Relaxed surfaces of Se6AlIn2K2Cs (C2)

Miller indices refer to the conventional cell with roughly a = 11.2 Å, b = 11.2 Å, c = 23.4 Å, beta = 90.3°. A slab's termination, or an adsorbate's site, needn't be the most stable one. Unless it was free, the lattice is the bulk crystal's, which may come from another functional.

A (001) slab (4 Al, 4 Cs, 8 In, 8 K and 24 Se atoms), relaxed in r2SCAN+rVV10:
48
Lattice="7.9824 0 0 -0.0303 7.9824 0 0 0 37.3458" pbc="T T F"
Se -0.004 2.256 8.136
Se 3.836 2.259 8.157
Cs 7.834 6.244 8.679
Cs 3.91 6.248 8.858
Al 1.913 2.256 9.584
In 5.908 2.257 9.712
Se 1.771 0.266 10.921
Se 1.756 4.244 10.921
Se 6.038 0.149 11.24
Se 6.022 4.365 11.244
In 3.815 0.287 12.521
In 3.797 4.227 12.525
K 0.056 2.256 13.095
K 0.107 6.241 13.199
Se 3.531 2.253 14.144
Se 3.454 6.249 14.096
Se 7.546 0.343 15.74
Se 7.844 4.146 15.813
K 3.698 0.261 16.723
K 3.359 4.251 16.688
Al 7.632 2.215 17.232
In 7.625 6.269 17.307
Se 5.621 2.407 18.512
Se 1.566 2.218 18.673
Se 5.437 6.104 18.673
Se 1.739 6.274 18.834
In 5.624 0.31 20.039
Al 1.57 0.302 20.113
K 7.583 4.343 20.623
K 3.592 4.019 20.658
Se 3.501 0.521 21.532
Se 7.681 0.208 21.605
Se 5.589 4.122 23.25
Se 1.594 4.184 23.202
K 5.594 0.774 24.147
K 1.61 0.709 24.251
In 3.566 4.457 24.821
In 7.608 4.46 24.825
Se 3.696 6.682 26.102
Se 7.462 6.683 26.106
Se 3.591 2.416 26.424
Se 7.595 2.416 26.425
In 1.588 6.56 27.634
Al 1.602 2.566 27.761
Cs 5.586 4.578 28.488
Cs 5.599 0.519 28.667
Se 1.61 0.648 29.21
Se 1.598 4.488 29.189

A (110) slab (8 Al, 8 Cs, 16 In, 16 K and 48 Se atoms), relaxed in r2SCAN+rVV10 with the first 47 atoms held:
96
Lattice="7.9824 0 0 0.3232 23.2907 0 0 0 32.845" pbc="T T F"
Se 0.226 15.346 12.406
Se 4.194 15.361 12.405
Al 2.215 14.014 12.542
Se 6.204 18.555 14.061
K 4.196 21.141 14.065
Se 2.199 18.589 14.155
K 3.65 1.824 14.342
Se 0.132 2.694 14.252
In 4.08 5.974 14.391
Se 2.071 7.626 14.415
In 4.186 16.985 14.437
In 8.209 16.969 14.44
K 8.198 21.172 14.415
Se 2.228 12.661 14.545
Cs 6.183 13.224 14.487
Se 6.332 7.188 14.58
Se 6.046 23.101 16.172
Se 2.356 22.957 16.344
In 7.908 1.177 16.358
Se 3.675 4.382 16.386
K 0.412 5.269 16.391
Cs 4.174 9.706 16.44
Cs 0.267 9.882 16.433
In 2.206 14.295 16.544
Se 4.35 15.737 16.673
Se 8.03 15.715 16.671
Se 0.283 20.143 18.182
K 3.985 1.733 18.344
Se 6.317 7.159 18.26
Al 2.15 21.638 18.326
In 6.205 21.701 18.339
Se 7.765 2.709 18.44
In 4.068 5.935 18.413
Se 2.056 7.585 18.429
Se 2.203 12.585 18.486
Se 4.078 20.21 18.517
Cs 6.158 12.992 18.56
K 2.186 17.497 18.735
K 6.179 17.603 18.768
Al 7.882 1.186 20.286
Se 2.144 23.044 20.268
Se 3.753 4.291 20.362
K 0.365 5.32 20.381
In 6.201 8.551 20.437
Al 2.203 8.888 20.436
Se 0.184 10.234 20.465
Se 4.224 10.212 20.475
Se 6.006 23.087 8.258
Se 2.397 22.721 8.429
In 7.936 0.678 8.901
K 3.753 1.767 10.237
Se 6.371 7.323 10.285
Cs 6.095 12.451 10.324
Se 0.102 2.705 10.426
Se 1.96 7.936 10.444
In 6.167 21.675 10.432
Se 2.228 12.928 10.529
Al 2.171 21.56 10.5
Se 8.241 20.124 10.686
In 4.044 6.626 10.846
Se 4.098 20.152 10.782
K 2.193 17.429 10.912
K 6.196 17.565 11.014
K 0.377 5.486 12.237
Al 7.937 1.262 12.342
Se 3.779 4.485 12.257
Se 2.178 23.083 12.375
Se 5.871 0.062 12.453
In 6.267 8.746 12.475
Al 2.205 9.142 12.502
Se 0.192 10.433 12.747
Se 4.265 10.35 12.738
Se 4.121 15.305 20.447
Al 2.157 13.913 20.47
Se 8.149 15.26 20.47
Se 6.171 23.162 20.488
K 8.161 20.876 21.577
K 4.136 20.91 21.668
Se 6.14 18.436 22.166
Se 0.08 2.391 22.255
In 4.061 5.722 22.447
Se 2.11 7.53 22.44
Se 2.126 18.464 22.42
K 3.374 1.98 22.522
Se 2.217 12.557 22.523
Cs 5.972 13.08 22.546
In 8.112 16.822 22.542
In 4.139 16.854 22.527
Se 6.303 7.081 22.636
Cs 0.184 9.948 23.83
K 0.399 4.808 24.074
In 2.136 14.523 24.121
Se 3.672 4.578 24.674
Se 7.883 15.464 24.751
Se 4.325 15.559 24.771
Cs 4.138 7.887 25.325

A (11-1) slab (8 Al, 8 Cs, 16 In, 16 K and 48 Se atoms), relaxed in r2SCAN+rVV10 with the first 38 atoms held:
96
Lattice="7.9824 0 0 0.2929 24.516 0 0 0 31.4823" pbc="T T F"
K 4.015 4.33 12.587
Cs 6.183 16.433 12.781
Se 2.228 15.92 13.019
K 0.395 8.385 13.344
Al 1.857 1.123 13.672
In 5.912 1.186 13.663
Se 3.783 7.406 13.662
Se 4.35 19.522 14.03
Se 8.03 19.5 14.035
Se 8.266 24.178 14.023
Se 4.078 24.351 14.317
In 2.206 18.116 14.378
Se 2.071 11.116 14.535
Al 7.912 4.445 14.601
Se 6.332 10.757 14.834
Se 1.851 3.084 15.05
In 4.08 9.547 15.05
Se 5.91 3.28 15.193
K 2.186 21.857 15.407
K 6.179 21.967 15.403
Cs 0.267 13.907 15.71
Cs 4.174 13.743 15.773
Se 0.132 6.401 15.987
K 3.65 5.607 16.356
Cs 6.158 17.54 16.707
Se 2.203 17.131 16.771
K 0.412 9.531 17.171
K 3.873 1.76 17.387
Se 3.675 8.691 17.455
K 7.875 1.903 17.709
Se 4.164 20.271 17.7
Se 8.178 20.257 17.706
Se 6.174 23.829 18.226
Se 6.317 11.928 18.323
Se 2.056 12.385 18.344
Al 2.185 19.041 18.268
Se 2.169 23.892 18.303
In 7.908 5.652 18.473
Se 0.233 3.84 8.379
Cs 3.956 11.534 8.588
K 3.514 3.322 8.746
Cs 6.504 14.901 9.096
Se 2.282 14.627 9.214
K 0.388 6.917 9.541
Se 3.647 6.232 9.73
Se 0.272 17.688 10.095
Se 4.289 17.655 10.08
K 8.213 23.846 10.62
Se 6.238 9.398 10.668
Al 2.275 16.508 10.65
In 7.956 3.286 10.786
Se 1.947 9.854 10.788
Se 6.231 21.332 10.78
Se 2.226 21.384 10.913
K 4.239 23.709 11.046
Se 5.796 1.818 11.15
In 3.981 8.234 11.198
Se 2.041 1.753 11.395
In 4.221 19.828 11.419
In 0.243 19.845 11.453
Se 4.213 13.017 11.891
Se 0.178 13.086 11.967
Al 2.177 11.75 12.218
In 6.212 11.404 12.287
Se 7.742 5.303 12.416
In 4.064 10.799 18.848
Se 5.726 4.318 18.859
Se 2.034 4.257 19.024
In 4.149 22.41 19.083
In 8.18 22.391 19.089
Se 4.293 15.506 19.366
Se 0.247 15.574 19.39
Al 2.264 14.293 19.772
Se 7.686 7.846 19.917
In 6.291 13.97 19.908
K 4.019 6.953 20.222
Cs 6.009 18.92 20.501
Se 2.236 18.389 20.581
K 0.464 10.924 20.987
Se 3.819 9.976 21.346
Al 1.858 3.831 21.373
In 5.837 3.892 21.42
K 5.833 0.111 21.603
Se 4.3 22.002 21.638
Se 7.973 21.984 21.635
K 2.159 24.44 21.744
Se 7.949 2.438 21.856
Al 7.851 6.572 21.864
Se 3.743 2.502 22.039
In 2.15 20.535 22.041
In 4.208 12.321 22.136
Se 2.093 13.665 22.122
Se 6.498 13.246 22.469
Se 1.918 5.865 22.633
Se 5.86 6.029 22.879
Cs 0.376 16.484 22.905

A (111) slab (12 Al, 12 Cs, 24 In, 24 K and 72 Se atoms), relaxed in r2SCAN+rVV10 with the first 47 atoms held:
144
Lattice="7.9824 0 0 0.3535 24.7248 0 0 0 41.0153" pbc="T T F"
Se 4.224 3.835 16.825
Se 6.046 17.423 16.913
Se 2.356 17.232 17.029
In 4.403 23.832 17.217
K 2.186 11.292 17.53
In 8.231 18.657 17.531
K 6.179 11.381 17.595
Se 6.302 0.196 17.788
Se 2.04 0.663 17.773
Se 0.283 13.974 17.861
Al 2.185 7.313 18.063
Se 4.078 13.93 18.199
Se 0.196 8.618 18.364
Se 4.164 8.633 18.368
Al 2.15 15.343 18.48
In 6.205 15.399 18.512
Se 3.998 21.681 18.591
K 0.735 22.519 18.882
Se 2.198 5.387 19.521
Cs 6.152 5.938 19.648
K 4.308 18.542 19.59
Se 8.089 19.435 19.995
Cs 4.143 1.978 20.361
Cs 0.237 2.146 20.412
In 0.196 9.497 20.813
In 4.155 9.514 20.815
Se 2.144 16.047 20.771
Se 6.174 11.121 20.967
Se 6.203 16.114 21.004
In 4.391 22.496 21.012
Se 2.169 11.123 21.066
Al 8.205 17.397 21.251
Se 6.64 23.705 21.262
Se 2.38 24.054 21.559
K 4.166 13.568 21.805
In 2.175 6.288 21.941
K 8.167 13.484 22.147
Se 4.076 20.312 22.326
Se 4.319 7.611 22.529
Se 8 7.591 22.52
K 0.688 21.279 22.675
Se 2.172 4.042 23.227
K 3.943 17.239 23.35
Cs 6.128 4.404 23.428
Se 0.425 18.092 23.546
In 6.524 24.319 23.772
Al 2.526 24.639 23.88
Cs 6.346 9.849 8.038
Se 2.094 9.282 8.193
Se 6.06 19.935 9.315
Se 2.451 19.669 9.517
K 2.157 13.871 10.334
In 8.259 20.606 10.305
Al 2.143 9.911 10.378
K 6.171 13.982 10.544
Se 0.264 16.459 10.706
Se 0.176 11.322 10.833
Se 4.137 11.309 10.782
Se 3.749 0.1 10.851
Se 4.078 16.427 10.885
In 6.149 17.985 11.026
Al 2.172 17.88 11.08
K 0.57 0.272 11.544
Cs 4.116 3.537 11.45
K 4.321 21.501 11.766
Se 2.149 7.983 11.903
Cs 6.107 8.736 12.186
Se 8.104 22.027 12.424
In 4.116 0.367 13.334
In 0.188 12.101 13.338
In 4.135 12.111 13.283
Se 2.151 18.717 13.32
Cs 0.398 4.885 13.493
Se 6.147 18.833 13.475
Se 6.348 1.701 13.661
Se 2.163 13.709 13.678
Se 6.152 13.669 13.747
Al 8.188 20.025 13.801
Se 2.142 2.007 14.016
In 2.172 8.843 14.359
K 4.17 16.197 14.438
K 8.17 16.16 14.629
Se 4.161 22.996 14.768
Se 8.005 10.14 14.972
Se 4.293 10.189 14.963
K 0.744 23.961 15.205
Se 2.255 6.676 15.743
K 3.984 19.944 15.832
Cs 6.026 7.033 15.946
Se 0.403 20.794 16.037
In 6.183 2.265 16.225
Al 2.226 2.583 16.36
Se 0.186 3.818 16.861
Se 0.157 1.205 24.28
Se 4.192 1.179 24.291
Se 6.016 14.762 24.404
Se 2.3 14.572 24.481
In 4.366 21.135 24.757
K 2.152 8.598 25.073
K 6.154 8.695 25.099
In 8.196 16 25.085
Se 2.351 22.699 25.243
Se 6.636 22.222 25.251
Se 0.245 11.293 25.459
Se 4.052 11.288 25.483
Al 2.16 4.639 25.578
Se 0.165 5.924 25.915
Se 4.145 5.938 25.925
Al 2.142 12.706 25.936
In 6.148 12.775 26.022
Se 4.014 18.985 26.122
K 0.67 19.816 26.529
Se 2.169 2.7 27.06
K 4.372 15.983 27.242
Cs 6.127 3.137 27.356
Se 8.043 16.747 27.524
Cs 4.481 23.946 27.852
Cs 0.478 24.117 27.858
Se 2.174 13.428 28.215
In 0.153 6.8 28.379
In 4.165 6.816 28.391
Se 6.16 8.454 28.472
Se 6.154 13.443 28.528
In 4.396 19.889 28.549
Se 2.152 8.426 28.602
K 4.141 10.933 28.776
Se 6.617 21.112 28.833
Al 0.214 14.768 28.892
K 0.196 10.988 29.026
Se 2.284 21.289 28.959
In 2.163 4.081 29.204
Se 4.357 4.902 30.097
Se 7.942 4.886 30.085
Se 4.451 17.81 30.128
K 0.294 18.486 30.605
K 3.584 14.875 31.016
Se 0.387 15.151 31.122
Al 2.403 22.232 31.206
In 6.473 22.177 31.289
Se 4.332 23.627 31.407
Se 0.548 23.722 31.401
In 4.358 19.49 32.105
Se 2.149 20.416 32.76
Se 6.585 20.181 32.967

A (11-1) slab (16 Al, 16 Cs, 32 In, 32 K and 96 Se atoms), relaxed in r2SCAN+rVV10 with the first 80 atoms held:
192
Lattice="15.9649 0 0 0.2929 24.516 0 0 0 31.5454" pbc="T T F"
K 4.015 4.33 12.587
K 11.998 4.33 12.587
Cs 6.183 16.433 12.781
Cs 14.165 16.433 12.781
Se 2.228 15.92 13.019
Se 10.21 15.92 13.019
K 0.395 8.385 13.344
K 8.378 8.385 13.344
Al 1.857 1.123 13.672
Al 9.84 1.123 13.672
In 5.912 1.186 13.663
In 13.895 1.186 13.663
Se 3.783 7.406 13.662
Se 11.766 7.406 13.662
Se 4.35 19.522 14.03
Se 8.03 19.5 14.035
Se 12.332 19.522 14.03
Se 16.012 19.5 14.035
Se 8.266 24.178 14.023
Se 16.248 24.178 14.023
Se 4.078 24.351 14.317
Se 12.06 24.351 14.317
In 2.206 18.116 14.378
In 10.188 18.116 14.378
Se 2.071 11.116 14.535
Se 10.053 11.116 14.535
Al 7.912 4.445 14.601
Al 15.894 4.445 14.601
Se 6.332 10.757 14.834
Se 14.315 10.757 14.834
Se 1.851 3.084 15.05
Se 9.834 3.084 15.05
In 4.08 9.547 15.05
In 12.062 9.547 15.05
Se 5.91 3.28 15.193
Se 13.893 3.28 15.193
K 2.186 21.857 15.407
K 10.168 21.857 15.407
K 6.179 21.967 15.403
K 14.161 21.967 15.403
Cs 0.267 13.907 15.71
Cs 8.249 13.907 15.71
Cs 4.174 13.743 15.773
Cs 12.156 13.743 15.773
Se 0.132 6.401 15.987
Se 8.115 6.401 15.987
K 3.65 5.607 16.356
K 11.632 5.607 16.356
Cs 6.158 17.54 16.707
Cs 14.141 17.54 16.707
Se 2.203 17.131 16.771
Se 10.185 17.131 16.771
K 0.412 9.531 17.171
K 8.394 9.531 17.171
K 3.873 1.76 17.387
K 11.856 1.76 17.387
Se 3.675 8.691 17.455
Se 11.657 8.691 17.455
K 7.875 1.903 17.709
K 15.857 1.903 17.709
Se 4.164 20.271 17.7
Se 8.178 20.257 17.706
Se 12.147 20.271 17.7
Se 16.161 20.257 17.706
Se 6.174 23.829 18.226
Se 14.156 23.829 18.226
Se 6.317 11.928 18.323
Se 14.299 11.928 18.323
Se 2.056 12.385 18.344
Se 10.039 12.385 18.344
Al 2.185 19.041 18.268
Al 10.167 19.041 18.268
Se 2.169 23.892 18.303
Se 10.151 23.892 18.303
In 7.908 5.652 18.473
In 15.891 5.652 18.473
Se 5.722 4.299 18.741
Se 13.705 4.299 18.741
In 4.068 10.82 18.867
In 12.05 10.82 18.867
Cs 4.225 9.152 7.735
Se 0.161 3.597 8.317
Se 8.294 3.906 8.374
K 3.418 3.327 8.807
K 11.557 3.302 8.783
Cs 13.655 14.602 8.96
Cs 5.777 14.79 8.963
K 15.761 6.601 9.403
Se 3.477 6.363 9.62
K 9.002 6.811 9.638
Se 12.247 6.187 9.752
Se 1.206 14.142 9.924
Se 9.212 14.117 9.917
Se 11.903 17.42 10.013
Se 3.903 17.454 10.018
Se 7.933 17.6 10.06
Se 15.9 17.607 10.062
Se 6.073 21.139 10.596
Se 14.049 21.141 10.602
In 7.933 3.261 10.737
Se 6.433 9.272 10.702
Se 14.538 9.408 10.732
Se 10.294 9.879 10.701
Se 2.31 10.027 10.669
Se 2.125 21.231 10.738
Se 10.112 21.205 10.717
K 8.14 23.764 10.689
K 16.116 23.776 10.652
In 15.9 3.197 10.755
Al 9.856 16.446 10.758
Al 1.861 16.466 10.761
Se 5.77 1.791 11.134
Se 13.731 1.755 11.15
K 4.169 23.616 11.108
K 12.133 23.607 11.119
In 4.077 8.174 11.24
In 12.262 8.217 11.202
Se 2.023 1.697 11.384
Se 9.989 1.712 11.379
In 4.081 19.688 11.407
In 12.07 19.664 11.397
In 8.098 19.792 11.439
In 16.079 19.797 11.437
Se 0.55 13.129 11.997
Se 4.489 13.133 12.041
Se 8.543 13.055 11.966
Se 12.414 13.11 12.053
In 6.288 11.311 12.219
Al 10.532 11.614 12.229
Al 2.554 11.714 12.247
In 14.284 11.375 12.255
Se 7.758 5.289 12.398
Se 15.811 5.251 12.39
Se 2.055 4.303 18.985
Se 10.038 4.302 18.983
In 4.137 22.417 19.135
In 12.121 22.407 19.144
In 16.179 22.404 19.143
In 8.193 22.387 19.154
Se 8.163 15.548 19.276
Se 12.26 15.488 19.31
Se 4.246 15.51 19.482
Se 0.241 15.61 19.505
Al 10.189 14.341 19.716
Al 2.226 14.28 19.825
Se 7.692 7.842 19.922
Se 15.644 7.841 19.921
In 6.244 13.965 19.911
In 14.28 13.984 19.898
K 4.017 6.905 20.22
K 11.988 6.922 20.228
Se 10.176 18.362 20.528
Se 2.23 18.472 20.529
Cs 5.939 19.139 20.519
Cs 14.262 19.166 20.489
K 0.403 10.891 21.02
K 8.394 10.919 20.992
Al 1.857 3.792 21.321
In 5.833 3.822 21.308
Al 9.842 3.786 21.317
In 13.804 3.826 21.307
Se 3.822 9.947 21.328
Se 11.758 10.016 21.361
Se 12.215 21.916 21.644
Se 4.233 22.006 21.646
Se 16.054 21.996 21.646
Se 7.949 2.378 21.692
Se 15.922 2.391 21.699
Se 8.072 21.906 21.652
K 6.16 24.472 21.693
K 14.101 24.473 21.684
Al 7.845 6.517 21.85
Al 15.816 6.517 21.849
K 10.147 24.326 21.794
K 2.163 24.384 21.768
Se 11.721 2.443 21.93
Se 3.744 2.456 21.935
In 4.167 12.296 22.147
In 12.091 12.37 22.126
Se 2.004 13.557 22.15
Se 10.003 13.794 22.104
Se 6.463 13.219 22.467
Se 14.345 13.375 22.505
Se 1.9 5.818 22.612
Se 9.89 5.806 22.616
In 10.148 20.283 22.554
In 2.177 20.401 22.566
Cs 12.21 16.587 22.702
Cs 7.934 16.658 22.701
Se 5.846 5.942 22.816
Se 13.817 5.945 22.819
Cs 1.178 16.745 23.146

A (10-1) slab (12 Al, 12 Cs, 24 In, 24 K and 72 Se atoms), relaxed in r2SCAN+rVV10 with the first 62 atoms held:
144
Lattice="11.2674 0 0 0 25.6937 0 0 0 32.6047" pbc="T T F"
In 4.179 1.751 13.051
Se 4.052 8.324 13.165
Cs 7.151 14.253 13.199
Se 9.886 20.484 13.316
Se 4.344 20.981 13.404
In 5.67 10.278 13.57
Se 0.037 3.417 13.717
Se 5.67 3.75 13.762
In 0.036 22.583 13.909
Se 9.978 11.879 14.075
Se 4.252 12.376 14.163
Cs 1.517 18.608 14.28
Se 9.686 24.537 14.314
In 9.813 5.416 14.428
Se 7.181 18.076 14.52
K 8.445 1.848 14.639
K 1.664 10.271 14.908
In 0.157 13.846 14.929
K 4.504 23.889 15.107
Se 2.818 1.099 15.173
Se 11.171 7.486 15.178
Al 8.599 19.903 15.254
Se 10.04 15.948 15.506
K 5.373 6.647 15.605
Cs 4.388 15.578 15.628
Al 1.309 2.904 15.674
Se 6.813 9.582 15.781
Se 1.748 22.103 15.759
Se 7.086 21.659 15.871
In 8.511 11.495 16.144
Se 2.666 4.778 16.302
Se 8.151 4.778 16.302
In 8.511 23.754 16.461
Se 7.086 13.591 16.734
Se 1.748 13.146 16.846
Se 6.813 25.667 16.824
Al 1.309 6.652 16.93
K 5.373 2.909 16.999
Cs 4.388 19.671 16.977
Se 10.04 19.302 17.099
Se 11.171 2.07 17.427
Se 2.818 8.457 17.431
Al 8.599 15.346 17.35
K 4.504 11.36 17.497
In 0.157 21.404 17.676
K 1.664 24.979 17.696
K 8.445 7.708 17.966
Se 7.181 17.174 18.084
In 9.813 4.14 18.177
Se 9.686 10.712 18.291
Cs 1.517 16.642 18.325
Se 4.252 22.873 18.442
Se 9.978 23.37 18.53
In 0.036 12.667 18.696
Se 5.67 5.806 18.842
Se 0.037 6.139 18.888
In 5.67 24.972 19.035
Se 4.344 14.268 19.201
Se 9.886 14.765 19.289
Se 4.052 1.232 19.44
Cs 7.151 20.997 19.406
In 4.179 7.804 19.553
Se 4 18.094 7.955
Cs 1.636 12.681 8.342
Se 5.877 0.829 8.53
Se 4.098 9.559 8.919
Cs 6.554 16.111 9.149
In 5.306 19.869 9.115
Se 1.204 15.905 9.351
Se 4.542 22.213 9.467
In 4.724 2.709 9.657
K 3.355 25.014 9.943
Se 5.605 5.01 10.046
Al 2.687 17.54 9.959
K 10.195 21.608 10.074
Se 8.729 24.432 10.148
In 5.183 11.369 10.253
Al 7.188 0.372 10.55
K 10.761 4.484 10.52
Se 4.318 13.704 10.491
Se 7.441 19.445 10.47
Se 0.901 7.255 10.627
K 6.341 7.893 10.619
Se 1.362 19.421 10.671
Se 2.562 2.377 11.018
In 2.574 9.026 11.059
Se 8.362 2.39 11.233
In 2.888 21.372 11.312
Se 7.302 10.851 11.587
Se 1.376 11.282 11.635
K 10.955 0.469 11.848
Al 7.004 4.228 11.846
Se 4.282 17.051 11.824
Cs 10.163 17.08 11.811
Se 1.285 23.353 11.757
Se 8.408 6.112 12.347
Al 2.846 13.022 12.334
K 10.118 9.022 12.414
K 7.274 22.598 12.428
Se 5.633 25.449 12.355
In 5.805 19.01 12.553
K 2.681 5.384 12.766
Se 1.64 14.903 13.114
Se 1.64 20.346 19.491
K 2.681 4.172 19.839
In 5.805 16.239 20.052
K 10.118 0.534 20.191
Se 5.633 9.801 20.249
K 7.274 12.652 20.177
Se 8.408 3.444 20.258
Al 2.846 22.227 20.27
Al 7.004 5.328 20.759
K 10.955 9.086 20.757
Se 1.285 11.897 20.847
Se 4.282 18.199 20.781
Cs 10.163 18.17 20.794
Se 1.376 23.967 20.97
Se 7.302 24.399 21.018
In 2.888 13.877 21.293
Se 8.362 7.166 21.372
In 2.574 0.53 21.546
Se 2.562 7.179 21.587
Se 1.362 15.829 21.934
K 6.341 1.663 21.985
Se 0.901 2.301 21.977
K 10.761 5.072 22.085
Al 7.188 9.184 22.055
Se 7.441 15.804 22.135
Se 4.318 21.545 22.114
In 5.183 23.88 22.352
Se 8.729 10.818 22.456
K 10.195 13.642 22.531
Se 5.605 4.546 22.558
Al 2.687 17.71 22.645
K 3.355 10.236 22.662
In 4.724 6.847 22.948
Se 4.542 13.037 23.137
Se 1.204 19.344 23.254
In 5.306 15.381 23.489
Cs 6.554 19.138 23.455
Se 4.098 25.69 23.685
Se 5.877 8.727 24.075
Cs 1.636 22.568 24.263
Se 4 17.156 24.649

A (110) slab (8 Al, 8 Cs, 16 In, 16 K and 48 Se atoms), relaxed in r2SCAN+rVV10 with the first 38 atoms held:
96
Lattice="7.9824 0 0 0.3232 23.2907 0 0 0 32.4313" pbc="T T F"
Se 6.347 7.27 14.045
Se 0.313 20.253 13.967
K 4.015 1.843 14.129
Al 2.181 21.748 14.111
In 6.235 21.811 14.123
Se 7.796 2.819 14.224
In 4.098 6.045 14.198
Se 2.087 7.696 14.213
Se 2.233 12.695 14.271
Cs 6.189 13.103 14.344
Se 4.108 20.32 14.302
K 2.216 17.607 14.52
K 6.209 17.713 14.553
Al 7.912 1.296 16.071
Se 3.783 4.402 16.147
Se 2.174 23.154 16.052
K 0.395 5.43 16.165
In 6.231 8.661 16.222
Al 2.233 8.998 16.221
Se 0.214 10.345 16.25
Se 0.226 15.346 16.172
Se 4.194 15.361 16.172
Se 5.91 0.002 16.251
Se 4.254 10.322 16.26
Al 2.215 14.014 16.308
Se 6.204 18.555 17.828
K 4.196 21.141 17.831
Se 2.199 18.589 17.921
Se 0.132 2.694 18.019
K 3.65 1.824 18.108
In 4.08 5.974 18.157
Se 2.071 7.626 18.181
In 4.186 16.985 18.203
In 8.209 16.969 18.207
K 8.198 21.172 18.182
Se 6.332 7.188 18.346
Se 2.228 12.661 18.311
Cs 6.183 13.224 18.253
Se 4.107 15.11 8.084
Se 8.021 15.024 8.233
Cs 5.904 11.962 8.764
Al 2.112 14.261 8.854
Se 6.167 18.491 9.714
Se 2.15 18.467 9.847
Se 0.121 2.582 9.861
In 4.182 16.868 10.002
K 3.342 2.254 10.1
Se 1.738 7.829 10.104
Se 6.022 8.33 10.059
In 8.12 16.863 10.083
Se 2.214 12.546 10.435
In 3.984 6.995 10.514
K 8.191 20.988 10.6
K 4.182 20.647 10.982
K 7.671 5.562 11.211
In 7.904 1.421 12.025
Se 4.231 4.753 11.956
Se 6.068 23.174 11.95
Se 2.337 23.057 12.149
Cs 0.181 9.883 12.301
In 2.213 14.39 12.342
Se 4.352 15.811 12.372
Se 8.05 15.798 12.448
Cs 4.048 10.069 12.521
Cs 4.156 9.92 20.01
Cs 0.259 10.07 19.99
In 7.889 1.2 20.064
K 0.479 5.403 20.078
Se 6.016 23.14 20.057
Se 2.352 23.016 20.18
Se 3.77 4.463 20.313
In 2.136 14.116 20.422
Se 4.276 15.704 20.475
Se 8.028 15.731 20.462
K 6.145 18.196 21.261
K 2.178 17.964 21.407
Se 6.518 7.456 21.949
In 4.213 6.318 22.043
Se 2.107 7.829 22.068
Se 7.714 2.816 22.179
Se 8.259 20.363 22.222
Al 2.177 21.829 22.246
K 4.024 1.93 22.294
Se 2.04 12.421 22.256
In 6.147 21.874 22.32
Se 4.06 20.354 22.44
Cs 5.238 13.037 23.498
Al 7.857 0.968 23.601
Se 1.914 0.04 24.116
K 0.706 5.309 24.062
Se 5.869 0.133 24.4
Al 2.647 8.142 24.377
In 6.204 8.107 24.446
Se 4.098 6.085 24.695
Se 4.313 9.794 24.92
Se 0.557 8.151 25.671

A (021) slab (8 Al, 8 Cs, 16 In, 16 K and 48 Se atoms), relaxed in r2SCAN+rVV10 with the first 55 atoms held:
96
Lattice="11.3103 0 0 6.1113 23.9602 0 0 0 31.7205" pbc="T T F"
In 8.697 12.721 12.71
In 15.992 20.322 12.89
Cs 10.121 7.94 12.953
Se 4.459 8.5 13.12
In 11.613 15.336 13.218
In 8.616 3.981 13.395
In 7.541 22.984 13.534
Se 7.308 10.758 13.666
Cs 12.956 11.333 13.773
Se 6.236 18.486 13.844
K 11.924 19.44 13.905
Se 7.001 2.134 14.156
Al 5.896 6.858 14.181
Se 4.57 13.382 14.203
Se 10.139 13.751 14.596
Se 9.03 21.165 14.629
Se 13.324 16.587 14.697
Se 14.503 21.439 14.695
K 1.791 2.925 14.813
K 11.609 23.305 14.84
K 7.168 15.508 14.934
Se 10.329 4.825 15.108
Se 4.384 5.248 15.116
Se 11.185 0.221 15.222
Al 5.871 11.734 15.361
Al 7.472 19.61 15.562
Cs 13.014 7.436 15.784
Se 7.313 7.807 15.893
In 14.461 14.652 15.976
In 5.808 3.309 16.105
Al 16.061 22.396 16.235
Se 4.453 10.107 16.45
Cs 10.063 10.487 16.522
Se 8.689 17.871 16.693
Se 4.098 1.52 16.848
In 8.724 5.866 16.848
Se 7.382 12.739 16.928
K 14.512 18.752 16.899
Se 12.748 13.119 17.114
Se 11.766 20.719 17.073
Se 6.111 20.684 17.218
Se 4.765 15.946 17.497
K 10.253 2.371 17.553
K 9.975 14.943 17.72
K 9.021 22.548 17.818
Se 1.541 4.596 17.874
Se 14.844 23.426 18.037
Se 7.283 4.089 18.055
In 3.042 11.397 18.186
Cs 4.465 6.616 18.429
In 10.336 18.997 18.366
Se 10.114 7.176 18.595
In 5.958 14.011 18.694
In 2.961 2.657 18.871
In 13.196 21.66 19.01
Se 10.629 14.402 8.576
Se 13.332 11.467 8.911
K 12.744 16.876 9.673
Al 11.838 12.785 10.008
In 9.257 15.272 10.446
Cs 5.019 11.272 10.817
Se 10.275 11.369 11.201
Se 13.162 14.145 11.537
Se 7.124 14.47 11.516
Se 14.252 19.134 11.47
Se 6.115 22.049 11.577
K 8.303 19.721 11.67
Se 10.262 17.173 11.884
K 4.749 3.522 12.185
Se 7.205 5.865 12.314
K 4.297 16.279 12.354
K 9.062 0.027 12.724
Se 3.148 0.76 12.798
Se 11.956 17.157 19.236
K 6.635 17.705 19.478
Al 11.456 5.482 19.616
Se 1.373 0.837 19.699
Se 4.333 12.378 20.121
Se 14.749 19.774 20.068
Se 8.759 20.162 20.162
Se 7.762 14.735 20.283
Cs 7.66 11.179 20.354
K 16.967 22.216 20.442
K 7.403 1.65 20.535
Se 4.63 3.702 20.592
Se 9.989 3.89 20.561
Se 11.526 22.895 20.576
Al 12.848 18.655 20.742
Se 12.829 6.574 21.285
Al 10.654 20.884 21.272
In 11.276 1.841 21.682
In 2.585 4.339 21.928
Se 9.548 0.309 22.54
Se 11.754 19.381 22.654
Se 1.537 2.836 23.602
Cs 10.273 5.233 23.726
